Relaxed structures: R-3c Ba3W2O9(01-12) on Pm-3m BaSnO3(110)

1 cell of Ba3W2O9(01-12) on 3 of BaSnO3(110), with [01-1-1] along [1-11]; the film is strained by +0.0% and −4.0% in the plane and +3.0% along its normal. The learned potential PET-MAD placed the film on the substrate, for up to three pairs of terminations. DFT then relaxed up to 6 Å on each side of the interface, with the rest of the substrate held and the rest of the film rigid, and the same atoms of each slab alone.

The interface (45 Ba, 135 O, 21 Sn and 16 W atoms), relaxed in r2SCAN+rVV10:
217
Lattice="4.1233 5.8312 0 -8.2465 5.8312 0 0 0 56" pbc="T T F"
O -6.184 4.471 6.616
O -2.061 4.47 6.616
O 2.063 4.471 6.616
Ba -4.122 5.684 7.624
Ba 0.001 5.684 7.624
Ba -4.122 11.515 7.624
O 0.001 2.621 7.768
O -4.122 8.452 7.768
O 0.001 8.452 7.768
Sn -2.06 2.974 7.865
Sn 2.063 2.974 7.865
Sn -2.06 8.805 7.865
O -6.185 7.136 9.063
O -2.061 7.136 9.063
O 2.062 7.136 9.063
O -2.065 4.23 9.436
O 2.058 4.23 9.436
O -2.065 10.061 9.436
O -0.001 0.017 10.695
Ba -0.002 2.889 10.745
Sn -6.185 5.826 10.699
O -4.124 5.848 10.695
Sn -2.062 5.826 10.699
O -0.001 5.848 10.695
Sn 2.061 5.826 10.699
Ba -4.126 8.72 10.745
Ba -0.003 8.72 10.745
O -2.062 1.458 12.168
O -6.185 4.373 12.168
O -2.062 4.373 12.168
O 2.062 4.373 12.168
O -6.185 7.289 12.168
O -2.062 7.289 12.168
Ba 0 0 13.626
O -4.123 2.916 13.626
Sn -2.062 2.916 13.626
O 0 2.916 13.626
Sn 2.062 2.916 13.626
Ba -4.123 5.831 13.626
Ba 0 5.831 13.626
O -4.123 8.747 13.626
Sn -2.062 8.747 13.626
O -2.062 1.458 15.083
O -6.185 4.373 15.083
O -2.062 4.373 15.083
O 2.062 4.373 15.083
O -6.185 7.289 15.083
O -2.062 7.289 15.083
O 0 0 16.541
Ba -4.123 2.916 16.541
Ba 0 2.916 16.541
Sn -6.185 5.831 16.541
O -4.123 5.831 16.541
Sn -2.062 5.831 16.541
O 0 5.831 16.541
Sn 2.062 5.831 16.541
Ba -4.123 8.747 16.541
O -2.062 1.458 17.999
O -6.185 4.373 17.999
O -2.062 4.373 17.999
O 2.062 4.373 17.999
O -6.185 7.289 17.999
O -2.062 7.289 17.999
Ba 0 0 19.457
O -4.123 2.916 19.457
Sn -2.062 2.916 19.457
O 0 2.916 19.457
Sn 2.062 2.916 19.457
Ba -4.123 5.831 19.457
Ba 0 5.831 19.457
O -4.123 8.747 19.457
Sn -2.062 8.747 19.457
O -2.062 1.458 20.915
O -6.185 4.373 20.915
O -2.062 4.373 20.915
O 2.062 4.373 20.915
O -6.185 7.289 20.915
O -2.062 7.289 20.915
Ba -4.121 8.72 22.348
O -0.002 0.013 22.377
Ba -4.11 2.915 22.377
Ba -0.017 2.909 22.359
Sn -6.164 5.832 22.363
O -4.111 5.844 22.367
Sn -2.065 5.828 22.401
Sn 2.043 5.831 22.358
O -0.011 5.864 22.366
O -2.018 4.283 23.734
O 2.037 4.284 23.682
O -2.068 10.167 23.736
O -6.201 7.171 23.929
O 2.052 7.224 23.918
O -2.046 7.181 24.023
O -4.121 8.595 25.124
Ba -4.148 11.597 25.125
Sn -6.161 8.743 25.223
O -0.017 8.711 25.212
Sn -2.071 2.94 25.305
Ba 0.014 5.807 25.325
Sn -2.086 8.833 25.257
O 0.015 2.614 25.353
Ba -4.114 5.695 25.542
O 1.959 4.431 26.448
O -1.846 4.435 26.575
O -2.284 10.15 26.692
O 1.957 7.264 27.019
O -5.876 7.581 27.071
O -0.722 7.448 27.985
Ba -0.087 3.054 28.145
O -4.223 5.687 28.242
Ba -4.698 10.494 28.346
W 0.941 7.167 28.578
W -5.329 7.017 28.723
O 0.771 5.379 28.882
O -2.795 3.171 29.128
O -3.695 8.128 29.148
O -6.826 6.104 29.157
Ba -1.307 9.593 29.732
O -1.488 1.13 29.829
O -6.044 8.557 29.85
Ba -2.093 5.849 29.883
O 0.199 7.322 30.577
O -4.783 6.481 30.731
O -0.725 3.487 30.845
O -4.143 10.159 30.922
W -2.289 2.585 31.087
W -4.316 8.364 31.149
O -3.357 3.908 31.691
Ba 1.412 4.936 31.694
Ba -7.485 6.831 31.728
O -2.683 7.889 31.73
O -1.996 1.573 32.55
O -5.386 8.337 32.598
O -6.044 4.611 32.864
O -1.179 5.549 32.861
O 0.147 3.195 33.717
Ba -3.947 6.113 33.727
Ba -0.468 8.032 33.729
O -4.562 10.922 33.713
W -0.887 4.546 34.334
W -2.956 10.378 34.335
O -2.472 3.711 34.59
O -3.19 8.598 34.596
O 0.787 5.643 34.762
O -6.605 6.497 34.757
Ba -1.034 1.326 35.526
Ba 2.293 3.336 35.529
O -5.379 4.394 35.522
O -1.608 6.097 35.526
O -0.387 3.993 36.292
O -3.652 10.677 36.29
O -4.517 6.778 36.46
O 0.327 7.726 36.455
W -6.102 5.944 36.716
W 0.089 5.946 36.714
Ba -3.04 4.382 37.326
O 1.695 5.399 37.332
O -7.133 7.3 37.332
Ba -2.397 8.295 37.326
O -5.819 4.951 38.199
O -0.926 5.886 38.207
O -1.615 2.138 38.436
O -4.973 8.908 38.44
Ba 0.495 3.649 39.315
O -3.657 6.561 39.305
O -0.12 8.457 39.301
Ba -4.272 11.399 39.317
W -2.637 2.082 39.923
W -4.692 7.912 39.922
O 1.252 6.134 40.184
O -6.276 7.078 40.178
O -2.163 4.033 40.346
O -3.017 9.01 40.35
O -0.936 1.93 41.11
Ba -4.839 4.693 41.114
Ba -1.511 6.703 41.118
O -5.413 9.464 41.114
O -3.333 2.381 41.878
O -4.191 7.36 41.88
O -0.075 4.314 42.048
O -3.478 11.092 42.043
W -1.66 3.48 42.305
W -3.715 9.313 42.302
O -2.691 4.835 42.921
Ba 2.045 5.83 42.914
Ba -6.845 7.749 42.914
O -2.109 8.766 42.92
O -1.377 2.486 43.787
O -4.73 9.253 43.795
O -5.418 5.544 44.043
O -0.509 6.453 44.047
Ba -3.923 3.103 44.958
O 0.819 4.133 44.968
O -8.045 6.023 44.966
Ba -3.312 7.045 44.953
W -6.411 5.473 45.543
W -0.245 5.489 45.545
O -1.833 4.623 45.78
O -2.568 9.519 45.783
O 1.402 6.562 46.04
O -5.951 7.385 46.038
O -4.712 5.269 46.692
O -1.007 7.02 46.695
Ba -0.392 2.16 46.762
Ba 2.868 4.231 46.771
O 0.187 4.916 47.535
O -7.097 5.691 47.533
O -3.165 2.77 47.796
O -3.881 7.65 47.796
W -5.51 6.8 48.048
W 0.702 6.783 48.05
Ba -2.442 5.257 48.347
Ba -1.78 9.161 48.351
O 2.335 6.343 48.584
O -6.47 8.192 48.582
O -5.018 5.691 49.375
O -0.507 6.876 49.379

The strained slab of R-3c Ba3W2O9(01-12) alone (24 Ba, 72 O and 16 W atoms), relaxed in r2SCAN+rVV10:
112
Lattice="4.1233 5.8312 0 -8.2465 5.8312 0 0 0 35.84" pbc="T T F"
O 2.07 6.994 6.855
O -5.754 8.152 6.855
O -4.315 5.678 7.638
O -0.744 7.523 7.635
Ba -0.095 2.775 7.891
Ba -4.888 10.538 7.889
W -5.265 7.064 8.194
W 0.879 7.091 8.192
O 0.637 5.274 8.481
O -6.897 6.228 8.482
O -2.734 3.113 8.716
O -3.688 8.163 8.718
Ba -2.132 5.862 9.506
Ba -1.298 9.645 9.499
O 2.597 6.847 9.553
O -6.069 8.602 9.553
O -4.828 6.477 10.222
O 0.179 7.308 10.218
O -0.711 3.407 10.461
O -4.088 10.17 10.46
W -2.296 2.538 10.709
W -4.378 8.386 10.709
O -3.352 3.901 11.281
Ba 1.387 4.926 11.298
Ba -7.478 6.821 11.302
O -2.74 7.846 11.282
O -2.023 1.582 12.209
O -5.369 8.328 12.211
O -6.042 4.603 12.457
O -1.183 5.543 12.457
O 0.148 3.194 13.317
Ba -3.946 6.113 13.327
Ba -0.467 8.032 13.328
O -4.561 10.922 13.312
W -0.886 4.545 13.933
W -2.955 10.377 13.935
O -2.471 3.711 14.19
O -3.189 8.598 14.195
O 0.788 5.643 14.361
O -6.604 6.497 14.357
Ba -1.033 1.326 15.126
Ba 2.294 3.336 15.129
O -5.378 4.394 15.122
O -1.607 6.097 15.126
O -0.386 3.993 15.891
O -3.65 10.676 15.89
O -4.516 6.778 16.06
O 0.328 7.725 16.054
W -6.101 5.944 16.316
W 0.09 5.946 16.313
Ba -3.039 4.382 16.925
O 1.697 5.399 16.931
O -7.132 7.3 16.932
Ba -2.396 8.294 16.925
O -5.818 4.95 17.798
O -0.925 5.886 17.807
O -1.614 2.138 18.035
O -4.972 8.908 18.04
Ba 0.496 3.649 18.915
O -3.656 6.561 18.905
O -0.119 8.457 18.901
Ba -4.271 11.399 18.917
W -2.636 2.082 19.523
W -4.691 7.912 19.521
O 1.253 6.134 19.783
O -6.275 7.078 19.778
O -2.161 4.032 19.945
O -3.016 9.01 19.95
O -0.935 1.929 20.71
Ba -4.837 4.693 20.714
Ba -1.51 6.703 20.717
O -5.412 9.463 20.714
O -3.332 2.381 21.478
O -4.19 7.359 21.48
O -0.074 4.313 21.648
O -3.477 11.092 21.643
W -1.659 3.48 21.904
W -3.714 9.312 21.901
O -2.69 4.835 22.52
Ba 2.046 5.83 22.514
Ba -6.843 7.748 22.514
O -2.108 8.765 22.52
O -1.376 2.486 23.386
O -4.729 9.253 23.395
O -5.417 5.544 23.642
O -0.508 6.452 23.646
Ba -3.922 3.103 24.558
O 0.82 4.133 24.567
O -8.044 6.023 24.566
Ba -3.311 7.045 24.553
W -6.41 5.473 25.143
W -0.244 5.489 25.144
O -1.832 4.623 25.38
O -2.567 9.519 25.383
O 1.403 6.562 25.64
O -5.95 7.384 25.638
O -4.711 5.269 26.291
O -1.006 7.02 26.295
Ba -0.391 2.16 26.362
Ba 2.869 4.231 26.37
O 0.188 4.916 27.134
O -7.096 5.69 27.132
O -3.164 2.77 27.395
O -3.88 7.65 27.396
W -5.509 6.8 27.647
W 0.703 6.782 27.65
Ba -2.441 5.257 27.947
Ba -1.779 9.16 27.951
O 2.336 6.342 28.183
O -6.469 8.192 28.182
O -5.017 5.69 28.974
O -0.506 6.876 28.978
